Relaxed surfaces of AuAl2 (Fm-3m)

Miller indices refer to the conventional cell with roughly a = 6.0 Å. A slab's termination, or an adsorbate's site, needn't be the most stable one. Unless it was free, the lattice is the bulk crystal's, which may come from another functional.

A (111) slab with Cl added as an adsorbate (Al18Au9Cl), relaxed in RPBE with the first 18 atoms held:
28
Lattice="0 7.4708 0 -6.4699 3.7354 0 0 0 23.0245" pbc="T T F"
Al -2.157 1.245 6.083
Al -4.313 4.981 6.083
Al 0 4.981 6.083
Au 0 0 6.754
Au -2.157 3.735 6.754
Au -4.313 7.471 6.754
Al -4.313 2.49 7.595
Al 0 2.49 7.595
Al -2.157 6.226 7.595
Al 0 0 9.411
Al -2.157 3.735 9.411
Al -4.313 7.471 9.411
Au -4.313 2.49 10.262
Au 0 2.49 10.262
Au -2.157 6.226 10.262
Al -2.157 1.245 11.113
Al -4.313 4.981 11.113
Al 0 4.981 11.113
Al -6.435 6.246 12.975
Al -2.192 6.246 12.975
Al -4.313 9.921 12.975
Au -4.313 4.981 13.742
Au -6.469 8.716 13.742
Au -2.157 8.716 13.742
Al 0 0 14.392
Al -2.157 3.735 14.392
Al -4.313 7.471 14.674
Cl -4.313 7.471 16.83
